Relaxed structures from a DFT study of an adatom of N on free-standing monolayer 1T-HfS2

They can include metastable forms and reference structures, such as a clean host or a free molecule. Learned potentials proposed many of the starting structures, and made any amorphous part.

A slab (Hf36NS72, charge +1), relaxed in rev-vdW-DF2:
109
Lattice="21.7761 0 0 -10.888 18.8586 0 0 0 19" pbc="T T F"
S 0 4.235 7.781
S -1.834 7.366 7.822
S 1.833 7.366 7.822
S 10.887 10.39 7.813
S 7.258 10.451 7.841
S 14.517 10.451 7.84
S 9.064 13.529 7.752
S 12.711 13.528 7.751
S 10.887 16.818 7.81
S 1.846 1.055 7.862
S 19.93 1.055 7.86
S 3.688 4.2 7.871
S 18.087 4.2 7.869
S 5.473 7.326 7.869
S 9.079 7.274 7.896
S 12.696 7.274 7.895
S 16.302 7.325 7.868
S -3.64 10.504 7.855
S 0 10.522 7.856
S 3.639 10.504 7.856
S -5.441 13.65 7.874
S 5.44 13.65 7.875
S -1.815 13.665 7.91
S 1.815 13.665 7.91
S -7.269 16.813 7.913
S 7.269 16.812 7.912
S 9.057 1.031 8.025
S 12.718 1.031 8.024
S 5.448 1.052 7.97
S 16.326 1.052 7.967
S 7.268 4.149 7.967
S 10.888 4.141 7.987
S 14.507 4.149 7.966
S -3.637 16.803 7.98
S -0.001 16.793 7.989
S 3.636 16.803 7.979
Hf 9.111 15.597 9.122
Hf 12.666 15.596 9.12
Hf -1.811 3.208 9.246
Hf 1.81 3.208 9.248
Hf -0.001 6.332 9.247
Hf 10.888 12.49 9.226
Hf -0.001 0.109 9.287
Hf 3.657 0.076 9.331
Hf 18.117 0.076 9.326
Hf -3.624 6.312 9.29
Hf 3.623 6.312 9.291
Hf -5.44 9.422 9.299
Hf 5.439 9.422 9.3
Hf 9.069 9.396 9.298
Hf 12.706 9.395 9.298
Hf -1.816 9.455 9.286
Hf 1.815 9.455 9.287
Hf 7.245 12.534 9.287
Hf 14.531 12.533 9.286
Hf -3.633 12.582 9.323
Hf 0 12.587 9.346
Hf 3.632 12.582 9.324
Hf 5.442 3.181 9.432
Hf 16.333 3.181 9.431
Hf 7.26 6.286 9.363
Hf 10.887 6.266 9.388
Hf 14.514 6.286 9.362
Hf -5.474 15.707 9.37
Hf -1.825 15.714 9.405
Hf 1.824 15.714 9.405
Hf 5.473 15.707 9.37
Hf 10.887 0 9.466
Hf 9.07 3.139 9.461
Hf 12.705 3.139 9.46
Hf -3.625 18.848 9.491
Hf 3.624 18.848 9.49
S 10.888 14.591 10.636
S -0.002 2.248 10.698
S -1.799 5.276 10.716
S 1.797 5.276 10.717
S -3.622 8.399 10.745
S -0.001 8.395 10.724
S 3.62 8.4 10.746
S 9.087 11.51 10.715
S 12.689 11.509 10.715
S -7.346 14.65 10.714
S 7.345 14.651 10.714
S 3.559 2.112 10.798
S 18.215 2.111 10.796
S 5.408 5.279 10.813
S 16.367 5.279 10.812
S 7.253 8.396 10.773
S 10.888 8.395 10.776
S 14.522 8.395 10.772
S -5.462 11.524 10.755
S -1.824 11.524 10.768
S 1.823 11.525 10.768
S 5.461 11.525 10.756
S -3.668 14.653 10.815
S 0 14.655 10.834
S 3.667 14.654 10.815
S -5.547 17.806 10.846
S 5.547 17.807 10.845
S 7.225 2.108 10.897
S 10.888 2.095 10.912
S 14.55 2.108 10.897
S 9.061 5.264 10.853
S 12.715 5.263 10.853
S -9.275 17.547 10.901
S 9.276 17.547 10.902
S -1.829 17.79 10.907
S 1.829 17.79 10.907
N 10.889 18.255 11.249

A slab (Hf36NS72, net moment 1 μB), relaxed in rev-vdW-DF2:
109
Lattice="21.7761 0 0 -10.888 18.8586 0 0 0 19" pbc="T T F"
S 9.069 1.049 7.618
S 12.706 1.054 7.616
S 16.317 1.078 7.617
S 7.25 4.186 7.629
S 10.89 4.193 7.621
S 14.53 4.187 7.638
S -1.805 7.327 7.628
S 1.811 7.323 7.628
S 5.443 7.33 7.618
S 9.076 7.335 7.622
S 12.704 7.335 7.622
S 16.334 7.331 7.625
S -3.627 10.478 7.611
S 0.001 10.474 7.605
S 3.631 10.472 7.603
S 7.266 10.477 7.617
S 10.891 10.49 7.639
S 14.515 10.481 7.625
S -5.446 13.632 7.628
S -1.817 13.623 7.605
S 1.815 13.62 7.593
S 5.453 13.62 7.61
S 9.092 13.592 7.618
S -3.641 16.766 7.628
S -0.004 16.767 7.603
S 3.634 16.771 7.609
S 5.431 1.042 7.659
S -0.004 4.176 7.675
S 3.618 4.183 7.659
S 18.159 4.176 7.671
S 12.696 13.639 7.672
S -7.274 16.767 7.676
S 7.281 16.775 7.66
S 1.747 1.009 7.815
S 20.038 1.004 7.811
S 10.888 16.851 7.812
Hf 18.069 0.066 9.02
Hf -0.004 12.571 9.049
Hf 3.623 12.572 9.042
Hf 9.091 15.615 9.022
Hf 1.811 15.711 9.042
Hf 3.608 0.009 9.138
Hf 7.242 -0.001 9.086
Hf 10.868 0.001 9.055
Hf 1.812 3.121 9.138
Hf 5.442 3.142 9.101
Hf 9.069 3.141 9.068
Hf 12.696 3.146 9.076
Hf 16.323 3.179 9.128
Hf -3.615 6.294 9.072
Hf 0.012 6.285 9.102
Hf 3.62 6.273 9.086
Hf 7.255 6.283 9.068
Hf 10.883 6.283 9.075
Hf 14.515 6.296 9.073
Hf -5.436 9.434 9.062
Hf -1.811 9.43 9.062
Hf 1.816 9.428 9.06
Hf 5.435 9.412 9.056
Hf 9.073 9.422 9.077
Hf 12.71 9.423 9.073
Hf 7.234 12.543 9.081
Hf 10.914 12.547 9.13
Hf -7.245 12.581 9.073
Hf -3.627 12.576 9.062
Hf -5.44 15.727 9.102
Hf -1.815 15.717 9.06
Hf 5.443 15.715 9.07
Hf 3.591 18.852 9.08
Hf -1.801 3.154 9.159
Hf -9.057 15.722 9.161
Hf 10.832 18.827 9.495
S 7.274 2.097 10.533
S 10.886 2.091 10.516
S 14.5 2.089 10.531
S 9.074 5.239 10.52
S 12.702 5.242 10.522
S 5.453 5.251 10.533
S 16.33 5.26 10.544
S -3.626 8.395 10.517
S 0.002 8.403 10.522
S 3.632 8.399 10.516
S 7.254 8.382 10.517
S 10.891 8.38 10.523
S 14.523 8.385 10.522
S -5.431 11.521 10.518
S -1.807 11.529 10.507
S 1.816 11.532 10.499
S 5.43 11.524 10.512
S 9.06 11.513 10.533
S 12.72 11.512 10.544
S -3.61 14.66 10.522
S 0.007 14.666 10.499
S 3.62 14.663 10.5
S 7.247 14.651 10.515
S -1.798 17.805 10.516
S 1.807 17.8 10.511
S 5.424 17.81 10.514
S 3.659 2.113 10.585
S 18.116 2.072 10.568
S -1.826 5.283 10.563
S 1.828 5.282 10.56
S -7.226 14.636 10.564
S 10.853 14.653 10.569
S -5.4 17.801 10.56
S 0.006 2.267 10.673
S -8.922 17.731 10.674
S 8.79 17.648 10.806
N 10.123 18.416 11.407

A slab (Hf36NS72, charge -1), relaxed in r2SCAN+rVV10:
109
Lattice="21.7999 0 0 -10.8999 18.8793 0 0 0 19" pbc="T T F"
S 12.717 1.048 7.626
S 9.079 1.055 7.643
S 10.883 4.201 7.634
S 14.53 4.195 7.623
S -1.801 7.33 7.642
S 16.348 7.342 7.619
S 12.702 7.351 7.631
S -3.627 10.484 7.611
S 0.011 10.48 7.626
S 14.525 10.489 7.634
S -5.452 13.639 7.634
S -1.809 13.633 7.612
S 1.831 13.633 7.629
S -3.636 16.785 7.64
S 0.008 16.779 7.617
S 3.653 16.775 7.648
S 16.355 1.041 7.667
S 5.438 1.053 7.721
S 0.027 4.174 7.729
S 7.233 4.186 7.686
S 18.171 4.197 7.66
S 1.817 7.326 7.674
S 5.441 7.334 7.676
S 9.068 7.348 7.658
S 3.64 10.486 7.65
S 7.268 10.5 7.674
S 10.889 10.517 7.678
S 5.464 13.645 7.675
S 12.704 13.636 7.704
S 9.095 13.679 7.748
S -7.282 16.796 7.747
S 7.297 16.773 7.731
S 3.602 4.161 7.756
S 1.746 0.995 7.945
S 20.031 1.021 7.85
S 10.912 16.874 7.939
Hf -5.447 9.437 9.049
Hf 10.902 -0.001 9.057
Hf 14.544 0.001 9.082
Hf 9.083 3.139 9.086
Hf 12.716 3.143 9.054
Hf 16.349 3.147 9.079
Hf 19.979 3.118 9.14
Hf -3.63 6.284 9.075
Hf -0.018 6.287 9.128
Hf 3.619 6.285 9.124
Hf 7.263 6.294 9.106
Hf 10.9 6.292 9.078
Hf 14.535 6.295 9.051
Hf -1.82 9.438 9.062
Hf 1.816 9.436 9.085
Hf 5.446 9.442 9.099
Hf 9.081 9.443 9.102
Hf 12.721 9.442 9.079
Hf -7.256 12.587 9.091
Hf -3.63 12.586 9.05
Hf 0.005 12.585 9.053
Hf 3.637 12.59 9.086
Hf 7.267 12.602 9.122
Hf -5.446 15.732 9.107
Hf -1.814 15.732 9.056
Hf 1.818 15.737 9.068
Hf 5.449 15.751 9.133
Hf -3.635 18.869 9.102
Hf 3.651 0.028 9.203
Hf 18.193 0.018 9.15
Hf 5.448 3.149 9.179
Hf 10.897 12.587 9.168
Hf 12.708 15.696 9.178
Hf 1.782 3.143 9.265
Hf 9.074 15.764 9.255
Hf -10.836 18.848 9.662
S 10.908 2.094 10.506
S 14.512 2.108 10.51
S 9.093 5.244 10.525
S 12.719 5.244 10.497
S 16.331 5.26 10.506
S -3.639 8.408 10.496
S -0.009 8.419 10.525
S 3.629 8.409 10.54
S 7.265 8.393 10.54
S 10.906 8.384 10.521
S 14.54 8.387 10.499
S -5.423 11.52 10.5
S -1.811 11.538 10.49
S 1.808 11.543 10.51
S 5.434 11.532 10.539
S 12.742 11.513 10.546
S -3.596 14.661 10.505
S 0.003 14.677 10.494
S 3.607 14.677 10.529
S -1.786 17.814 10.507
S 1.802 17.826 10.503
S 7.301 2.089 10.557
S 18.11 2.133 10.576
S -1.853 5.305 10.553
S 1.815 5.313 10.608
S 5.459 5.266 10.574
S 9.072 11.519 10.568
S -7.188 14.616 10.566
S 7.213 14.65 10.605
S 10.917 14.653 10.647
S -5.348 17.79 10.578
S 5.385 17.831 10.56
S 3.665 2.099 10.661
S -0.073 2.328 10.732
S 8.865 17.773 10.736
S -8.697 17.592 10.845
N -10.012 18.44 11.389

A slab (Hf36NS72, charge -1), relaxed in rev-vdW-DF2:
109
Lattice="21.7761 0 0 -10.888 18.8586 0 0 0 19" pbc="T T F"
S 12.704 1.045 7.618
S 9.067 1.052 7.635
S 10.871 4.195 7.625
S 14.515 4.189 7.614
S -1.798 7.321 7.633
S 9.058 7.339 7.647
S 12.688 7.342 7.62
S 16.331 7.335 7.61
S -3.623 10.473 7.601
S 0.01 10.468 7.617
S 3.635 10.475 7.64
S 14.509 10.479 7.625
S -5.448 13.623 7.622
S -1.808 13.619 7.603
S 1.829 13.619 7.62
S -3.632 16.769 7.627
S 0.008 16.761 7.609
S 3.649 16.756 7.642
S 5.428 1.05 7.713
S 16.338 1.037 7.66
S 0.029 4.168 7.719
S 3.597 4.154 7.747
S 7.222 4.178 7.677
S 18.152 4.192 7.651
S 1.814 7.318 7.664
S 5.434 7.325 7.665
S 7.259 10.488 7.662
S 10.877 10.508 7.667
S 5.456 13.632 7.665
S 12.691 13.622 7.691
S 9.086 13.666 7.737
S -7.277 16.781 7.731
S 7.29 16.754 7.723
S 20.014 1.015 7.841
S 1.741 0.991 7.934
S 10.899 16.861 7.926
Hf 10.889 -0.002 9.062
Hf 14.53 0.002 9.088
Hf 9.074 3.134 9.089
Hf 12.703 3.137 9.057
Hf 16.332 3.142 9.083
Hf 19.959 3.114 9.14
Hf -0.021 6.282 9.133
Hf 3.614 6.278 9.123
Hf 7.256 6.287 9.107
Hf 10.889 6.284 9.081
Hf 14.521 6.288 9.052
Hf 18.15 6.275 9.079
Hf -5.441 9.427 9.052
Hf -1.82 9.429 9.066
Hf 1.813 9.425 9.087
Hf 5.439 9.432 9.1
Hf 9.071 9.431 9.102
Hf 12.709 9.431 9.079
Hf -7.248 12.576 9.095
Hf -3.629 12.574 9.053
Hf 0.003 12.571 9.055
Hf 3.632 12.576 9.089
Hf 7.258 12.589 9.12
Hf -5.446 15.718 9.1
Hf -1.814 15.716 9.061
Hf 1.814 15.721 9.074
Hf 5.441 15.735 9.139
Hf -3.634 18.846 9.106
Hf 3.646 0.031 9.205
Hf 18.175 0.016 9.155
Hf 5.444 3.147 9.185
Hf 10.883 12.57 9.171
Hf 12.689 15.676 9.171
Hf 1.781 3.142 9.269
Hf 9.061 15.746 9.258
Hf -10.828 18.83 9.656
S 10.896 2.092 10.522
S 14.497 2.107 10.528
S 9.083 5.238 10.539
S 12.705 5.238 10.511
S 16.313 5.254 10.522
S -3.635 8.399 10.513
S -0.009 8.409 10.541
S 10.894 8.375 10.534
S 14.524 8.378 10.514
S -5.417 11.509 10.516
S -1.809 11.526 10.505
S 1.805 11.53 10.525
S -3.596 14.646 10.518
S 0.002 14.66 10.51
S 3.603 14.66 10.546
S -1.785 17.793 10.525
S 1.799 17.807 10.522
S 7.292 2.086 10.573
S 18.093 2.13 10.591
S -1.851 5.299 10.57
S 1.814 5.308 10.623
S 5.452 5.261 10.589
S 3.625 8.4 10.553
S 7.257 8.384 10.553
S 5.428 11.519 10.553
S 9.06 11.506 10.581
S 12.727 11.5 10.561
S -7.179 14.605 10.58
S 7.205 14.632 10.621
S -5.343 17.765 10.595
S 5.379 17.811 10.579
S 3.659 2.095 10.676
S -0.074 2.329 10.749
S 10.906 14.637 10.658
S 8.855 17.751 10.755
S -8.673 17.558 10.874
N -9.999 18.423 11.399
